Relaxed structures from a DFT study of Mg at the Σ9 (114)[1-10] symmetric tilt grain boundary in bcc Mo

They can include metastable forms and reference structures, such as a clean host or a free molecule. Learned potentials proposed many of the starting structures, and made any amorphous part.

A periodic cell (1 Mg and 143 Mo atoms), relaxed in r2SCAN with the first 20 atoms held:
144
Lattice="8.9117 0 0 0 9.4523 0 0 0 27.2938" pbc="T T T"
Mo 1.114 3.699 0.082
Mo 5.57 3.699 0.082
Mo 3.342 8.425 0.082
Mo 7.798 8.425 0.082
Mo 1.114 1.07 0.304
Mo 5.57 1.07 0.304
Mo 3.342 5.796 0.304
Mo 7.798 5.796 0.304
Mo 3.342 3.192 1.466
Mo 7.798 3.192 1.466
Mo 1.114 7.918 1.466
Mo 5.57 7.918 1.466
Mo 3.342 0.528 25.355
Mo 7.798 0.528 25.355
Mo 1.114 5.255 25.355
Mo 5.57 5.255 25.355
Mo 3.342 3.078 26.033
Mo 7.798 3.078 26.033
Mo 1.114 7.804 26.033
Mo 5.57 7.804 26.033
Mo 3.343 0.626 2.091
Mo 7.798 0.626 2.091
Mo 1.114 5.351 2.094
Mo 5.57 5.353 2.091
Mo 1.116 2.664 2.862
Mo 5.571 2.665 2.864
Mo 3.342 7.39 2.865
Mo 7.8 7.39 2.865
Mo 1.115 0.065 3.561
Mo 5.571 0.065 3.559
Mo 3.343 4.79 3.561
Mo 7.799 4.789 3.561
Mo 3.342 2.135 4.355
Mo 7.799 2.135 4.355
Mo 1.114 6.86 4.352
Mo 5.57 6.86 4.353
Mo 1.115 4.26 5.06
Mo 5.571 4.259 5.055
Mo 3.342 8.985 5.054
Mo 7.799 8.985 5.054
Mo 1.114 1.632 5.815
Mo 5.57 1.628 5.817
Mo 3.344 6.355 5.821
Mo 7.797 6.355 5.821
Mo 3.343 3.739 6.535
Mo 7.796 3.739 6.534
Mo 1.115 8.466 6.535
Mo 5.57 8.469 6.531
Mo 3.339 1.098 7.328
Mo 7.8 1.099 7.327
Mo 1.113 5.816 7.326
Mo 5.569 5.823 7.326
Mo 1.113 3.209 8.044
Mo 5.569 3.212 8.031
Mo 3.341 7.937 8.034
Mo 7.797 7.938 8.034
Mo 1.113 0.59 8.772
Mo 5.568 0.589 8.788
Mo 3.337 5.309 8.794
Mo 7.8 5.309 8.794
Mo 3.332 2.708 9.51
Mo 7.806 2.708 9.509
Mo 1.113 7.432 9.502
Mo 5.569 7.428 9.495
Mo 3.347 0.043 10.291
Mo 7.791 0.043 10.291
Mo 1.113 4.771 10.31
Mo 5.569 4.774 10.293
Mo 1.114 2.154 11.036
Mo 5.57 2.182 10.987
Mo 3.348 6.893 11.01
Mo 7.791 6.893 11.01
Mo 1.112 8.912 11.647
Mo 3.341 4.2 11.743
Mo 7.798 4.201 11.741
Mo 5.569 8.921 11.696
Mo 3.38 1.645 12.385
Mo 7.759 1.646 12.385
Mo 1.114 6.402 12.392
Mo 5.57 6.391 12.379
Mg 1.113 1.043 13.727
Mo 5.57 1.035 13.723
Mo 3.35 5.776 13.734
Mo 7.79 5.775 13.733
Mo 5.566 3.674 13.921
Mo 1.112 3.782 13.886
Mo 3.296 8.434 14.035
Mo 7.839 8.433 14.034
Mo 3.369 1.527 15.102
Mo 7.769 1.527 15.101
Mo 1.112 6.256 15.116
Mo 5.568 6.283 15.11
Mo 3.346 4.102 15.715
Mo 7.79 4.103 15.715
Mo 5.569 8.828 15.746
Mo 1.113 8.815 15.759
Mo 1.112 2.051 16.457
Mo 5.569 2.066 16.512
Mo 3.346 6.783 16.505
Mo 7.791 6.783 16.506
Mo 1.113 4.663 17.199
Mo 5.568 4.658 17.195
Mo 3.347 9.393 17.215
Mo 7.791 9.392 17.214
Mo 3.334 2.596 17.994
Mo 7.804 2.597 17.993
Mo 1.113 7.311 18
Mo 5.569 7.316 18.005
Mo 1.113 0.473 18.705
Mo 5.569 0.472 18.696
Mo 3.336 5.193 18.694
Mo 7.802 5.193 18.694
Mo 1.113 3.091 19.446
Mo 5.57 3.097 19.457
Mo 3.34 7.824 19.462
Mo 7.798 7.825 19.462
Mo 3.339 0.99 20.178
Mo 7.8 0.99 20.178
Mo 1.113 5.707 20.18
Mo 5.57 5.712 20.174
Mo 3.344 3.63 20.97
Mo 7.795 3.63 20.971
Mo 1.114 8.354 20.965
Mo 5.57 8.36 20.968
Mo 1.114 1.518 21.677
Mo 5.57 1.515 21.677
Mo 3.343 6.243 21.675
Mo 7.796 6.243 21.675
Mo 1.114 4.141 22.423
Mo 5.57 4.141 22.428
Mo 3.341 8.867 22.429
Mo 7.8 8.867 22.429
Mo 3.341 2.021 23.148
Mo 7.798 2.021 23.148
Mo 1.114 6.747 23.15
Mo 5.57 6.746 23.148
Mo 3.342 4.68 23.937
Mo 7.799 4.68 23.937
Mo 1.114 9.406 23.934
Mo 5.571 9.407 23.936
Mo 1.115 2.557 24.647
Mo 5.571 2.557 24.647
Mo 3.342 7.283 24.647
Mo 7.799 7.283 24.647

A slab (1 Mg and 143 Mo atoms), relaxed in r2SCAN with the first 20 atoms held:
144
Lattice="8.9117 0 0 0 9.4523 0 0 0 38.85" pbc="T T F"
Mo 3.34 0.533 18.124
Mo 7.796 0.533 18.124
Mo 1.112 5.259 18.124
Mo 5.568 5.259 18.124
Mo 3.34 3.082 18.81
Mo 7.796 3.082 18.81
Mo 1.112 7.808 18.81
Mo 5.568 7.808 18.81
Mo 1.112 3.729 20.151
Mo 5.568 3.729 20.151
Mo 3.34 8.455 20.151
Mo 7.796 8.455 20.151
Mo 1.112 1.107 20.379
Mo 5.568 1.107 20.379
Mo 3.34 5.833 20.379
Mo 7.796 5.833 20.379
Mo 3.34 3.213 21.536
Mo 7.796 3.213 21.536
Mo 1.112 7.939 21.536
Mo 5.568 7.939 21.536
Mo 1.111 1.047 6.497
Mo 5.567 1.047 6.497
Mo 3.339 5.774 6.497
Mo 7.795 5.774 6.497
Mo 1.11 3.506 7.136
Mo 5.566 3.506 7.136
Mo 3.338 8.232 7.136
Mo 7.793 8.232 7.136
Mo 3.338 1.493 7.759
Mo 7.794 1.493 7.759
Mo 1.11 6.22 7.759
Mo 5.566 6.22 7.759
Mo 3.339 4.134 8.454
Mo 7.795 4.134 8.454
Mo 1.111 8.86 8.454
Mo 5.567 8.86 8.454
Mo 1.111 2.073 9.287
Mo 5.567 2.073 9.286
Mo 3.339 6.799 9.286
Mo 7.795 6.799 9.287
Mo 1.11 4.681 10.005
Mo 5.566 4.681 10.005
Mo 3.338 9.407 10.005
Mo 7.794 9.407 10.005
Mo 3.339 2.568 10.749
Mo 7.795 2.568 10.749
Mo 1.111 7.294 10.749
Mo 5.567 7.294 10.749
Mo 1.111 0.453 11.473
Mo 5.567 0.453 11.473
Mo 3.339 5.179 11.473
Mo 7.795 5.179 11.473
Mo 1.111 3.087 12.247
Mo 5.567 3.087 12.248
Mo 3.339 7.813 12.248
Mo 7.795 7.813 12.248
Mo 3.339 0.989 12.961
Mo 7.795 0.989 12.961
Mo 1.111 5.715 12.961
Mo 5.567 5.715 12.961
Mo 3.339 3.627 13.723
Mo 7.795 3.627 13.724
Mo 1.111 8.353 13.724
Mo 5.567 8.353 13.724
Mo 1.111 1.515 14.447
Mo 5.567 1.515 14.447
Mo 3.34 6.241 14.447
Mo 7.795 6.242 14.447
Mo 1.112 4.14 15.204
Mo 5.568 4.14 15.204
Mo 3.34 8.866 15.204
Mo 7.796 8.866 15.204
Mo 3.341 2.018 15.926
Mo 7.796 2.018 15.926
Mo 1.113 6.745 15.926
Mo 5.569 6.745 15.926
Mo 3.341 4.675 16.702
Mo 7.797 4.675 16.703
Mo 1.113 9.402 16.703
Mo 5.569 9.402 16.703
Mo 1.113 2.556 17.425
Mo 5.569 2.555 17.425
Mo 3.341 7.282 17.423
Mo 7.797 7.282 17.424
Mo 3.34 0.647 22.171
Mo 7.796 0.649 22.166
Mo 1.113 5.374 22.162
Mo 5.567 5.373 22.163
Mo 1.113 2.686 22.933
Mo 5.568 2.686 22.934
Mo 3.34 7.411 22.925
Mo 7.797 7.409 22.93
Mo 1.113 0.084 23.629
Mo 5.567 0.084 23.628
Mo 3.34 4.808 23.64
Mo 7.796 4.808 23.637
Mo 3.339 2.154 24.424
Mo 7.795 2.152 24.423
Mo 1.11 6.88 24.421
Mo 5.567 6.88 24.421
Mo 1.11 4.277 25.128
Mo 5.568 4.277 25.129
Mo 3.339 9.002 25.14
Mo 7.795 9.005 25.131
Mo 1.11 1.648 25.885
Mo 5.567 1.648 25.885
Mo 3.339 6.371 25.872
Mo 7.794 6.374 25.885
Mo 3.339 3.745 26.621
Mo 7.795 3.753 26.609
Mo 1.114 8.487 26.598
Mo 5.563 8.487 26.598
Mo 3.338 1.118 27.397
Mo 7.794 1.117 27.39
Mo 1.113 5.84 27.385
Mo 5.563 5.841 27.384
Mo 1.12 3.232 28.098
Mo 5.556 3.232 28.099
Mo 3.337 7.96 28.11
Mo 7.794 7.953 28.099
Mo 1.106 0.628 28.847
Mo 5.567 0.628 28.846
Mo 3.338 5.356 28.832
Mo 7.792 5.336 28.855
Mo 7.794 2.73 29.57
Mo 1.103 7.454 29.553
Mo 5.574 7.455 29.553
Mo 3.338 2.724 29.652
Mo 3.337 0.02 30.36
Mo 7.794 0.053 30.397
Mo 1.116 4.808 30.395
Mo 5.561 4.806 30.395
Mo 1.053 2.154 31.063
Mo 5.623 2.154 31.062
Mo 3.338 6.864 31.091
Mo 7.794 6.897 31.091
Mo 7.793 4.187 31.722
Mo 3.337 4.262 31.657
Mo 1.125 8.913 31.695
Mo 5.552 8.912 31.695
Mo 7.793 1.74 32.365
Mo 1.108 6.448 32.35
Mo 5.569 6.451 32.35
Mg 3.339 1.493 32.734

A slab (1 Mg and 144 Mo atoms), relaxed in r2SCAN with the first 20 atoms held:
145
Lattice="8.9117 0 0 0 9.4523 0 0 0 38.85" pbc="T T F"
Mo 3.34 0.533 18.124
Mo 7.796 0.533 18.124
Mo 1.112 5.259 18.124
Mo 5.568 5.259 18.124
Mo 3.34 3.082 18.81
Mo 7.796 3.082 18.81
Mo 1.112 7.808 18.81
Mo 5.568 7.808 18.81
Mo 1.112 3.729 20.151
Mo 5.568 3.729 20.151
Mo 3.34 8.455 20.151
Mo 7.796 8.455 20.151
Mo 1.112 1.107 20.379
Mo 5.568 1.107 20.379
Mo 3.34 5.833 20.379
Mo 7.796 5.833 20.379
Mo 3.34 3.213 21.536
Mo 7.796 3.213 21.536
Mo 1.112 7.939 21.536
Mo 5.568 7.939 21.536
Mg 3.34 2.972 5.359
Mo 1.106 1.108 6.489
Mo 5.571 1.108 6.488
Mo 3.338 5.743 6.494
Mo 7.795 5.724 6.495
Mo 1.094 3.541 7.098
Mo 5.584 3.541 7.097
Mo 7.794 8.238 7.147
Mo 3.338 8.248 7.162
Mo 3.339 1.478 7.774
Mo 7.794 1.503 7.759
Mo 1.105 6.215 7.765
Mo 5.571 6.214 7.765
Mo 3.339 4.146 8.444
Mo 7.795 4.144 8.479
Mo 1.101 8.847 8.46
Mo 5.578 8.847 8.461
Mo 1.111 2.075 9.294
Mo 5.568 2.075 9.294
Mo 3.339 6.808 9.276
Mo 7.795 6.795 9.281
Mo 1.11 4.681 10.005
Mo 5.567 4.681 10.004
Mo 3.338 9.411 10.012
Mo 7.794 9.405 10.004
Mo 3.339 2.57 10.748
Mo 7.795 2.568 10.749
Mo 1.111 7.3 10.747
Mo 5.567 7.301 10.747
Mo 1.111 0.457 11.469
Mo 5.567 0.457 11.47
Mo 3.339 5.181 11.472
Mo 7.795 5.183 11.481
Mo 3.34 7.816 12.245
Mo 7.795 7.817 12.246
Mo 1.113 3.089 12.251
Mo 5.566 3.088 12.251
Mo 3.339 0.992 12.962
Mo 7.795 0.991 12.961
Mo 1.111 5.714 12.964
Mo 5.568 5.714 12.963
Mo 3.34 3.627 13.727
Mo 7.795 3.627 13.727
Mo 1.113 8.354 13.725
Mo 5.567 8.354 13.725
Mo 1.112 1.516 14.446
Mo 5.567 1.516 14.446
Mo 3.34 6.242 14.449
Mo 7.796 6.243 14.451
Mo 1.113 4.142 15.205
Mo 5.569 4.142 15.204
Mo 3.341 8.865 15.206
Mo 7.796 8.866 15.205
Mo 3.341 2.019 15.927
Mo 7.796 2.019 15.926
Mo 1.112 6.746 15.927
Mo 5.569 6.746 15.927
Mo 3.341 4.676 16.702
Mo 7.797 4.676 16.703
Mo 1.113 9.402 16.704
Mo 5.569 9.402 16.704
Mo 1.114 2.556 17.424
Mo 5.569 2.556 17.424
Mo 3.341 7.282 17.425
Mo 7.797 7.282 17.425
Mo 3.34 0.647 22.167
Mo 7.796 0.647 22.167
Mo 1.112 5.373 22.167
Mo 5.568 5.373 22.167
Mo 1.113 2.684 22.931
Mo 5.569 2.684 22.931
Mo 3.341 7.41 22.931
Mo 7.797 7.41 22.931
Mo 1.113 0.084 23.629
Mo 5.569 0.084 23.629
Mo 3.341 4.81 23.63
Mo 7.796 4.81 23.63
Mo 3.339 2.155 24.423
Mo 7.795 2.155 24.423
Mo 1.111 6.881 24.423
Mo 5.567 6.881 24.423
Mo 1.111 4.278 25.135
Mo 5.567 4.278 25.135
Mo 3.339 9.004 25.134
Mo 7.795 9.004 25.135
Mo 1.111 1.647 25.884
Mo 5.567 1.647 25.884
Mo 3.339 6.373 25.884
Mo 7.795 6.373 25.884
Mo 3.339 3.757 26.596
Mo 7.795 3.757 26.596
Mo 1.111 8.483 26.596
Mo 5.567 8.483 26.596
Mo 3.339 1.114 27.387
Mo 7.795 1.114 27.387
Mo 1.111 5.84 27.387
Mo 5.567 5.84 27.387
Mo 1.111 3.23 28.104
Mo 5.566 3.23 28.104
Mo 3.338 7.957 28.104
Mo 7.794 7.957 28.104
Mo 1.11 0.618 28.847
Mo 5.566 0.618 28.847
Mo 3.338 5.344 28.847
Mo 7.793 5.344 28.847
Mo 3.339 2.736 29.561
Mo 7.795 2.736 29.561
Mo 1.111 7.463 29.561
Mo 5.567 7.463 29.561
Mo 3.339 0.071 30.401
Mo 7.795 0.071 30.401
Mo 1.111 4.797 30.401
Mo 5.567 4.797 30.401
Mo 1.111 2.156 31.093
Mo 5.566 2.156 31.093
Mo 3.338 6.882 31.093
Mo 7.794 6.882 31.093
Mo 3.337 4.173 31.712
Mo 7.793 4.173 31.712
Mo 1.109 8.899 31.712
Mo 5.565 8.899 31.712
Mo 3.338 1.715 32.355
Mo 7.794 1.715 32.355
Mo 1.111 6.441 32.355
Mo 5.566 6.441 32.355

A slab (1 Mg and 143 Mo atoms), relaxed in r2SCAN with the first 20 atoms held:
144
Lattice="8.9117 0 0 0 9.4523 0 0 0 38.85" pbc="T T F"
Mo 3.34 0.533 18.124
Mo 7.796 0.533 18.124
Mo 1.112 5.259 18.124
Mo 5.568 5.259 18.124
Mo 3.34 3.082 18.81
Mo 7.796 3.082 18.81
Mo 1.112 7.808 18.81
Mo 5.568 7.808 18.81
Mo 1.112 3.729 20.151
Mo 5.568 3.729 20.151
Mo 3.34 8.455 20.151
Mo 7.796 8.455 20.151
Mo 1.112 1.107 20.379
Mo 5.568 1.107 20.379
Mo 3.34 5.833 20.379
Mo 7.796 5.833 20.379
Mo 3.34 3.213 21.536
Mo 7.796 3.213 21.536
Mo 1.112 7.939 21.536
Mo 5.568 7.939 21.536
Mo 1.112 0.553 6.506
Mo 5.566 0.991 6.507
Mo 3.352 5.816 6.513
Mo 7.782 5.818 6.513
Mg 1.111 3.519 6.71
Mo 5.566 3.464 7.148
Mo 3.343 8.289 7.125
Mo 7.788 8.29 7.127
Mo 3.277 1.477 7.755
Mo 7.853 1.475 7.755
Mo 1.11 6.259 7.766
Mo 5.565 6.253 7.752
Mo 3.37 4.174 8.474
Mo 7.762 4.174 8.473
Mo 5.565 8.882 8.476
Mo 1.11 8.823 8.563
Mo 1.11 2.079 9.248
Mo 5.566 2.072 9.257
Mo 3.338 6.792 9.309
Mo 7.792 6.793 9.309
Mo 1.109 4.653 9.95
Mo 5.566 4.68 9.987
Mo 3.351 9.418 10.009
Mo 7.779 9.417 10.01
Mo 3.336 2.579 10.746
Mo 7.796 2.579 10.746
Mo 1.111 7.284 10.781
Mo 5.566 7.294 10.753
Mo 1.11 0.47 11.475
Mo 5.566 0.462 11.486
Mo 3.334 5.18 11.478
Mo 7.799 5.182 11.478
Mo 1.11 3.092 12.242
Mo 5.567 3.092 12.229
Mo 3.335 7.821 12.26
Mo 7.797 7.821 12.26
Mo 1.11 5.713 12.942
Mo 5.566 5.718 12.95
Mo 3.339 0.998 12.959
Mo 7.794 0.998 12.96
Mo 3.337 3.632 13.725
Mo 7.797 3.632 13.725
Mo 1.111 8.354 13.737
Mo 5.567 8.358 13.727
Mo 1.111 1.519 14.442
Mo 5.567 1.52 14.451
Mo 3.342 6.244 14.452
Mo 7.793 6.244 14.453
Mo 1.112 4.142 15.204
Mo 5.568 4.137 15.202
Mo 3.341 8.87 15.209
Mo 7.794 8.87 15.209
Mo 3.339 2.019 15.926
Mo 7.796 2.019 15.926
Mo 1.112 6.746 15.919
Mo 5.569 6.744 15.923
Mo 3.341 4.678 16.705
Mo 7.796 4.677 16.704
Mo 1.113 9.404 16.707
Mo 5.568 9.402 16.703
Mo 1.113 2.558 17.421
Mo 5.569 2.557 17.426
Mo 3.341 7.282 17.427
Mo 7.797 7.283 17.426
Mo 3.34 0.647 22.167
Mo 7.796 0.647 22.167
Mo 1.112 5.374 22.167
Mo 5.568 5.374 22.168
Mo 1.113 2.685 22.931
Mo 5.569 2.684 22.931
Mo 3.341 7.411 22.932
Mo 7.797 7.411 22.932
Mo 1.113 0.084 23.63
Mo 5.569 0.084 23.63
Mo 3.341 4.811 23.63
Mo 7.797 4.811 23.63
Mo 3.34 2.155 24.424
Mo 7.796 2.155 24.424
Mo 1.112 6.882 24.424
Mo 5.567 6.882 24.424
Mo 1.112 4.279 25.135
Mo 5.568 4.279 25.135
Mo 3.34 9.005 25.135
Mo 7.796 9.005 25.135
Mo 1.112 1.648 25.885
Mo 5.567 1.648 25.885
Mo 3.34 6.374 25.885
Mo 7.795 6.374 25.885
Mo 3.34 3.758 26.596
Mo 7.796 3.757 26.596
Mo 1.112 8.484 26.597
Mo 5.568 8.484 26.596
Mo 3.339 1.115 27.388
Mo 7.795 1.115 27.388
Mo 1.112 5.841 27.388
Mo 5.567 5.841 27.388
Mo 1.111 3.231 28.105
Mo 5.567 3.231 28.105
Mo 3.339 7.957 28.105
Mo 7.795 7.957 28.105
Mo 1.11 0.619 28.848
Mo 5.566 0.619 28.848
Mo 3.338 5.345 28.848
Mo 7.794 5.345 28.848
Mo 3.34 2.737 29.562
Mo 7.795 2.737 29.562
Mo 1.112 7.463 29.562
Mo 5.567 7.463 29.562
Mo 3.339 0.071 30.402
Mo 7.795 0.071 30.402
Mo 1.111 4.798 30.402
Mo 5.567 4.798 30.402
Mo 1.111 2.157 31.094
Mo 5.567 2.157 31.094
Mo 3.339 6.883 31.094
Mo 7.795 6.883 31.094
Mo 3.338 4.175 31.713
Mo 7.794 4.175 31.713
Mo 1.11 8.901 31.713
Mo 5.566 8.901 31.713
Mo 3.339 1.716 32.356
Mo 7.795 1.716 32.356
Mo 1.111 6.442 32.356
Mo 5.567 6.442 32.356
